Relaxed structures from a DFT study of SiCl4 adsorbed on bare Ru(0001)

They can include metastable forms and reference structures, such as a clean host or a free molecule. Learned potentials proposed many of the starting structures, and made any amorphous part.

A slab (Cl4Ru64Si), relaxed in r2SCAN+rVV10 with the first 32 atoms held:
69
Lattice="10.788 0 0 -5.394 9.3427 0 0 0 27" pbc="T T F"
Ru 0 1.557 5
Ru 2.697 1.557 5
Ru 5.394 1.557 5
Ru 8.091 1.557 5
Ru -1.349 3.893 5
Ru 1.349 3.893 5
Ru 4.045 3.893 5
Ru 6.743 3.893 5
Ru -2.697 6.229 5
Ru 0 6.229 5
Ru 2.697 6.229 5
Ru 5.394 6.229 5
Ru -4.045 8.564 5
Ru -1.349 8.564 5
Ru 1.349 8.564 5
Ru 4.045 8.564 5
Ru 1.349 0.779 7.126
Ru 4.045 0.779 7.126
Ru 6.743 0.779 7.126
Ru 9.44 0.779 7.126
Ru 0 3.114 7.126
Ru 2.697 3.114 7.126
Ru 5.394 3.114 7.126
Ru 8.091 3.114 7.126
Ru -1.349 5.45 7.126
Ru 1.349 5.45 7.126
Ru 4.045 5.45 7.126
Ru 6.743 5.45 7.126
Ru -2.697 7.786 7.126
Ru 0 7.786 7.126
Ru 2.697 7.786 7.126
Ru 5.394 7.786 7.126
Ru 0.009 1.551 9.249
Ru 2.705 1.559 9.243
Ru 5.403 1.552 9.242
Ru 8.101 1.558 9.242
Ru 4.048 3.885 9.242
Ru 6.757 3.885 9.242
Ru -2.69 6.225 9.249
Ru 2.706 6.224 9.249
Ru 5.403 6.22 9.249
Ru -4.034 8.561 9.25
Ru -1.335 8.556 9.242
Ru 1.353 8.556 9.242
Ru 4.052 8.561 9.249
Ru -1.338 3.889 9.264
Ru 1.356 3.889 9.263
Ru 0.008 6.222 9.264
Ru 1.367 0.757 11.286
Ru 4.048 0.776 11.295
Ru 6.748 0.776 11.295
Ru 9.429 0.754 11.287
Ru 0.004 3.077 11.336
Ru 2.733 3.094 11.287
Ru 5.398 3.114 11.295
Ru 8.065 3.091 11.287
Ru 4.074 5.445 11.286
Ru 6.722 5.444 11.285
Ru -1.373 5.464 11.335
Ru 1.383 5.465 11.336
Ru -2.702 7.806 11.285
Ru 0.007 7.82 11.287
Ru 2.713 7.807 11.286
Ru 5.4 7.782 11.295
Cl -0.001 2.755 13.967
Cl -1.664 5.627 13.959
Cl 1.655 5.633 13.969
Si -0.004 4.672 14.666
Cl -0.011 4.673 16.682

A slab (Cl4Ru64Si), relaxed in r2SCAN+rVV10 with the first 32 atoms held:
69
Lattice="10.788 0 0 -5.394 9.3427 0 0 0 27" pbc="T T F"
Ru 0 1.557 5
Ru 2.697 1.557 5
Ru 5.394 1.557 5
Ru 8.091 1.557 5
Ru -1.349 3.893 5
Ru 1.349 3.893 5
Ru 4.045 3.893 5
Ru 6.743 3.893 5
Ru -2.697 6.229 5
Ru 0 6.229 5
Ru 2.697 6.229 5
Ru 5.394 6.229 5
Ru -4.045 8.564 5
Ru -1.349 8.564 5
Ru 1.349 8.564 5
Ru 4.045 8.564 5
Ru 1.349 0.779 7.126
Ru 4.045 0.779 7.126
Ru 6.743 0.779 7.126
Ru 9.44 0.779 7.126
Ru 0 3.114 7.126
Ru 2.697 3.114 7.126
Ru 5.394 3.114 7.126
Ru 8.091 3.114 7.126
Ru -1.349 5.45 7.126
Ru 1.349 5.45 7.126
Ru 4.045 5.45 7.126
Ru 6.743 5.45 7.126
Ru -2.697 7.786 7.126
Ru 0 7.786 7.126
Ru 2.697 7.786 7.126
Ru 5.394 7.786 7.126
Ru 0.009 1.55 9.237
Ru 5.403 1.556 9.247
Ru 8.102 1.554 9.249
Ru -1.341 3.889 9.239
Ru 1.359 3.888 9.237
Ru 4.057 3.889 9.25
Ru 6.749 3.89 9.25
Ru -2.691 6.225 9.25
Ru 0.008 6.22 9.249
Ru 2.708 6.225 9.25
Ru -4.037 8.557 9.25
Ru -1.343 8.558 9.247
Ru 1.361 8.557 9.248
Ru 4.054 8.557 9.25
Ru 2.703 1.554 9.25
Ru 5.402 6.224 9.278
Ru 1.366 0.797 11.287
Ru 4.046 0.779 11.294
Ru 6.753 0.78 11.294
Ru 9.432 0.797 11.286
Ru 0.003 3.113 11.299
Ru 2.69 3.09 11.287
Ru 5.398 3.073 11.287
Ru 8.107 3.091 11.286
Ru -1.32 5.448 11.286
Ru 1.329 5.447 11.286
Ru 4.021 5.429 11.338
Ru 6.778 5.429 11.337
Ru -2.659 7.804 11.286
Ru 0.004 7.777 11.294
Ru 2.671 7.801 11.286
Ru 5.399 7.819 11.337
Cl 3.739 5.268 13.973
Cl 7.06 5.269 13.968
Cl 5.4 8.144 13.973
Si 5.4 6.226 14.669
Cl 5.404 6.224 16.684

A slab (Cl4Ru64Si), relaxed in r2SCAN+rVV10 with the first 32 atoms held:
69
Lattice="10.788 0 0 -5.394 9.3427 0 0 0 27" pbc="T T F"
Ru 0 1.557 5
Ru 2.697 1.557 5
Ru 5.394 1.557 5
Ru 8.091 1.557 5
Ru -1.349 3.893 5
Ru 1.349 3.893 5
Ru 4.045 3.893 5
Ru 6.743 3.893 5
Ru -2.697 6.229 5
Ru 0 6.229 5
Ru 2.697 6.229 5
Ru 5.394 6.229 5
Ru -4.045 8.564 5
Ru -1.349 8.564 5
Ru 1.349 8.564 5
Ru 4.045 8.564 5
Ru 1.349 0.779 7.126
Ru 4.045 0.779 7.126
Ru 6.743 0.779 7.126
Ru 9.44 0.779 7.126
Ru 0 3.114 7.126
Ru 2.697 3.114 7.126
Ru 5.394 3.114 7.126
Ru 8.091 3.114 7.126
Ru -1.349 5.45 7.126
Ru 1.349 5.45 7.126
Ru 4.045 5.45 7.126
Ru 6.743 5.45 7.126
Ru -2.697 7.786 7.126
Ru 0 7.786 7.126
Ru 2.697 7.786 7.126
Ru 5.394 7.786 7.126
Ru 2.714 1.555 9.219
Ru -1.345 3.889 9.249
Ru 1.357 3.884 9.245
Ru 0.003 6.226 9.239
Ru 5.396 6.216 9.246
Ru -4.036 8.561 9.225
Ru -1.338 8.567 9.25
Ru 1.357 8.556 9.248
Ru 5.403 1.549 9.259
Ru 0.004 1.554 9.258
Ru 8.1 1.553 9.255
Ru 4.056 3.891 9.252
Ru 6.752 3.877 9.256
Ru -2.682 6.222 9.252
Ru 2.705 6.227 9.258
Ru 4.051 8.564 9.255
Ru 1.367 0.799 11.321
Ru 4.056 0.784 11.293
Ru 6.718 0.782 11.29
Ru 9.406 0.758 11.341
Ru 2.732 3.122 11.284
Ru 5.395 3.09 11.294
Ru 8.067 3.116 11.288
Ru 0.003 3.16 11.336
Ru 4.013 5.427 11.29
Ru 6.754 5.444 11.304
Ru -1.331 5.458 11.28
Ru 1.365 5.468 11.283
Ru -2.696 7.779 11.309
Ru 0.014 7.783 11.295
Ru 2.677 7.761 11.287
Ru 5.407 7.753 11.293
Cl 6.738 6.949 13.235
Si 0.679 1.242 13.461
Cl 9.434 0.543 13.848
Cl 0.233 3.34 13.841
Cl 1.644 0.712 15.202

A slab (Cl4Ru64Si), relaxed in rev-vdW-DF2 with the first 32 atoms held:
69
Lattice="10.8452 0 0 -5.4226 9.3922 0 0 0 27.1431" pbc="T T F"
Ru 0 1.565 5.026
Ru 2.711 1.565 5.026
Ru 5.423 1.565 5.026
Ru 8.134 1.565 5.026
Ru -1.356 3.914 5.026
Ru 1.356 3.914 5.026
Ru 4.066 3.914 5.026
Ru 6.779 3.914 5.026
Ru -2.711 6.262 5.026
Ru 0 6.262 5.026
Ru 2.711 6.262 5.026
Ru 5.423 6.262 5.026
Ru -4.066 8.609 5.026
Ru -1.356 8.609 5.026
Ru 1.356 8.609 5.026
Ru 4.066 8.609 5.026
Ru 1.356 0.783 7.164
Ru 4.066 0.783 7.164
Ru 6.779 0.783 7.164
Ru 9.49 0.783 7.164
Ru 0 3.131 7.164
Ru 2.711 3.131 7.164
Ru 5.423 3.131 7.164
Ru 8.134 3.131 7.164
Ru -1.356 5.479 7.164
Ru 1.356 5.479 7.164
Ru 4.066 5.479 7.164
Ru 6.779 5.479 7.164
Ru -2.711 7.827 7.164
Ru 0 7.827 7.164
Ru 2.711 7.827 7.164
Ru 5.423 7.827 7.164
Ru 0.005 1.562 9.297
Ru 2.718 1.56 9.312
Ru 5.43 1.562 9.297
Ru 8.141 1.558 9.296
Ru -1.345 3.912 9.296
Ru 1.368 3.906 9.29
Ru 4.07 3.906 9.289
Ru 6.783 3.911 9.296
Ru -2.704 6.257 9.297
Ru 0.006 6.264 9.289
Ru 2.718 6.258 9.291
Ru 5.43 6.263 9.289
Ru -4.059 8.607 9.312
Ru -1.35 8.606 9.311
Ru 1.357 8.603 9.29
Ru 4.08 8.603 9.29
Ru 6.805 0.778 11.347
Ru 9.469 0.778 11.347
Ru -0.006 3.152 11.346
Ru 2.717 3.166 11.349
Ru 5.437 3.152 11.348
Ru -1.338 5.458 11.347
Ru 6.767 5.456 11.348
Ru 0.035 7.807 11.348
Ru 5.395 7.805 11.349
Ru 1.33 0.798 11.395
Ru 4.1 0.798 11.396
Ru 8.138 3.128 11.356
Ru 1.357 5.476 11.356
Ru 4.071 5.476 11.356
Ru -2.708 7.791 11.396
Ru 2.714 7.827 11.356
Cl 1.045 0.962 14.019
Cl 4.389 0.963 14.018
Cl -2.706 7.458 14.018
Si -2.705 9.389 14.741
Cl -2.704 9.388 16.775

A slab (Cl4Ru64Si), relaxed in vdW-DF2 with the first 32 atoms held:
69
Lattice="11.1785 0 0 -5.5893 9.6809 0 0 0 27.9774" pbc="T T F"
Ru 0 1.613 5.181
Ru 2.795 1.613 5.181
Ru 5.589 1.613 5.181
Ru 8.384 1.613 5.181
Ru -1.398 4.034 5.181
Ru 1.398 4.034 5.181
Ru 4.191 4.034 5.181
Ru 6.987 4.034 5.181
Ru -2.795 6.455 5.181
Ru 0 6.455 5.181
Ru 2.795 6.455 5.181
Ru 5.589 6.455 5.181
Ru -4.191 8.874 5.181
Ru -1.398 8.874 5.181
Ru 1.398 8.874 5.181
Ru 4.191 8.874 5.181
Ru 1.398 0.807 7.384
Ru 4.191 0.807 7.384
Ru 6.987 0.807 7.384
Ru 9.782 0.807 7.384
Ru 0 3.227 7.384
Ru 2.795 3.227 7.384
Ru 5.589 3.227 7.384
Ru 8.384 3.227 7.384
Ru -1.398 5.647 7.384
Ru 1.398 5.647 7.384
Ru 4.191 5.647 7.384
Ru 6.987 5.647 7.384
Ru -2.795 8.068 7.384
Ru 0 8.068 7.384
Ru 2.795 8.068 7.384
Ru 5.589 8.068 7.384
Ru 0.006 1.61 9.581
Ru 2.801 1.609 9.585
Ru 5.595 1.61 9.581
Ru 8.39 1.609 9.581
Ru -1.391 4.031 9.58
Ru 1.404 4.029 9.579
Ru 4.197 4.03 9.579
Ru 6.992 4.03 9.58
Ru -2.788 6.451 9.581
Ru 0.006 6.452 9.579
Ru 2.801 6.451 9.58
Ru 5.596 6.452 9.579
Ru -4.185 8.871 9.584
Ru -1.392 8.871 9.584
Ru 1.402 8.87 9.579
Ru 4.199 8.87 9.579
Ru 1.394 0.809 11.711
Ru 4.199 0.809 11.711
Ru 6.993 0.805 11.703
Ru 9.779 0.804 11.703
Ru 0.001 3.231 11.703
Ru 2.797 3.232 11.704
Ru 5.593 3.231 11.703
Ru 8.386 3.226 11.705
Ru -1.392 5.643 11.703
Ru 1.399 5.645 11.705
Ru 4.195 5.646 11.705
Ru 6.986 5.642 11.703
Ru -2.792 8.06 11.711
Ru 0.008 8.063 11.704
Ru 2.797 8.068 11.705
Ru 5.586 8.063 11.704
Cl 1.113 0.971 15.32
Cl 4.475 0.971 15.316
Cl -2.795 7.74 15.317
Si 2.795 0 16.012
Cl 2.798 -0.001 18.066

A slab (Cl4Ru64Si), relaxed in rev-vdW-DF2 with the first 32 atoms held:
69
Lattice="10.8452 0 0 -5.4226 9.3922 0 0 0 27.1431" pbc="T T F"
Ru 0 1.565 5.026
Ru 2.711 1.565 5.026
Ru 5.423 1.565 5.026
Ru 8.134 1.565 5.026
Ru -1.356 3.914 5.026
Ru 1.356 3.914 5.026
Ru 4.066 3.914 5.026
Ru 6.779 3.914 5.026
Ru -2.711 6.262 5.026
Ru 0 6.262 5.026
Ru 2.711 6.262 5.026
Ru 5.423 6.262 5.026
Ru -4.066 8.609 5.026
Ru -1.356 8.609 5.026
Ru 1.356 8.609 5.026
Ru 4.066 8.609 5.026
Ru 1.356 0.783 7.164
Ru 4.066 0.783 7.164
Ru 6.779 0.783 7.164
Ru 9.49 0.783 7.164
Ru 0 3.131 7.164
Ru 2.711 3.131 7.164
Ru 5.423 3.131 7.164
Ru 8.134 3.131 7.164
Ru -1.356 5.479 7.164
Ru 1.356 5.479 7.164
Ru 4.066 5.479 7.164
Ru 6.779 5.479 7.164
Ru -2.711 7.827 7.164
Ru 0 7.827 7.164
Ru 2.711 7.827 7.164
Ru 5.423 7.827 7.164
Ru 0.003 1.562 9.306
Ru 2.727 1.564 9.27
Ru 5.43 1.558 9.306
Ru 8.141 1.563 9.303
Ru -1.354 3.91 9.296
Ru 1.363 3.905 9.293
Ru 4.075 3.912 9.299
Ru 6.788 3.899 9.303
Ru -2.697 6.255 9.299
Ru 0.001 6.259 9.286
Ru 2.718 6.261 9.303
Ru 5.423 6.251 9.294
Ru -4.059 8.607 9.275
Ru -1.347 8.613 9.298
Ru 1.363 8.602 9.295
Ru 4.071 8.61 9.303
Ru 2.746 3.14 11.347
Ru 8.11 3.134 11.349
Ru -1.337 5.486 11.342
Ru 1.369 5.499 11.344
Ru 2.691 7.802 11.348
Ru 1.375 0.802 11.382
Ru 4.077 0.789 11.354
Ru 6.754 0.785 11.351
Ru 9.455 0.763 11.4
Ru 5.423 3.109 11.355
Ru 0.002 3.177 11.395
Ru 4.033 5.455 11.351
Ru 6.789 5.471 11.365
Ru -2.707 7.821 11.368
Ru 0.012 7.824 11.356
Ru 5.431 7.795 11.355
Cl 6.778 6.99 13.291
Si 0.704 1.235 13.547
Cl 9.484 0.546 13.904
Cl 0.243 3.354 13.9
Cl 1.647 0.71 15.319

A slab (Cl4Ru64Si), relaxed in vdW-DF2 with the first 32 atoms held:
69
Lattice="11.1785 0 0 -5.5893 9.6809 0 0 0 27.9774" pbc="T T F"
Ru 0 1.613 5.181
Ru 2.795 1.613 5.181
Ru 5.589 1.613 5.181
Ru 8.384 1.613 5.181
Ru -1.398 4.034 5.181
Ru 1.398 4.034 5.181
Ru 4.191 4.034 5.181
Ru 6.987 4.034 5.181
Ru -2.795 6.455 5.181
Ru 0 6.455 5.181
Ru 2.795 6.455 5.181
Ru 5.589 6.455 5.181
Ru -4.191 8.874 5.181
Ru -1.398 8.874 5.181
Ru 1.398 8.874 5.181
Ru 4.191 8.874 5.181
Ru 1.398 0.807 7.384
Ru 4.191 0.807 7.384
Ru 6.987 0.807 7.384
Ru 9.782 0.807 7.384
Ru 0 3.227 7.384
Ru 2.795 3.227 7.384
Ru 5.589 3.227 7.384
Ru 8.384 3.227 7.384
Ru -1.398 5.647 7.384
Ru 1.398 5.647 7.384
Ru 4.191 5.647 7.384
Ru 6.987 5.647 7.384
Ru -2.795 8.068 7.384
Ru 0 8.068 7.384
Ru 2.795 8.068 7.384
Ru 5.589 8.068 7.384
Ru 0.003 1.61 9.599
Ru 2.807 1.61 9.556
Ru 5.596 1.606 9.591
Ru 8.393 1.61 9.592
Ru -1.394 4.031 9.585
Ru 1.404 4.025 9.576
Ru 4.201 4.032 9.582
Ru 6.997 4.019 9.589
Ru -2.781 6.448 9.584
Ru 5.59 6.441 9.578
Ru 0 6.452 9.569
Ru 2.802 6.454 9.583
Ru -4.184 8.877 9.565
Ru -1.391 8.877 9.587
Ru 1.404 8.868 9.579
Ru 4.197 8.875 9.594
Ru 4.201 0.814 11.7
Ru 6.96 0.809 11.698
Ru 9.741 0.781 11.746
Ru 2.835 3.239 11.684
Ru 5.591 3.204 11.699
Ru 8.362 3.229 11.695
Ru 0.005 3.282 11.737
Ru 4.153 5.624 11.693
Ru 6.998 5.631 11.708
Ru -1.374 5.655 11.685
Ru 1.41 5.67 11.684
Ru 2.772 8.041 11.691
Ru 5.592 8.03 11.692
Ru -2.783 8.064 11.713
Ru 0.013 8.064 11.701
Ru 1.415 0.835 11.759
Cl 6.989 7.172 13.748
Si 0.822 1.224 14.027
Cl 9.915 0.51 14.406
Cl 0.361 3.371 14.399
Cl 1.84 0.673 15.776
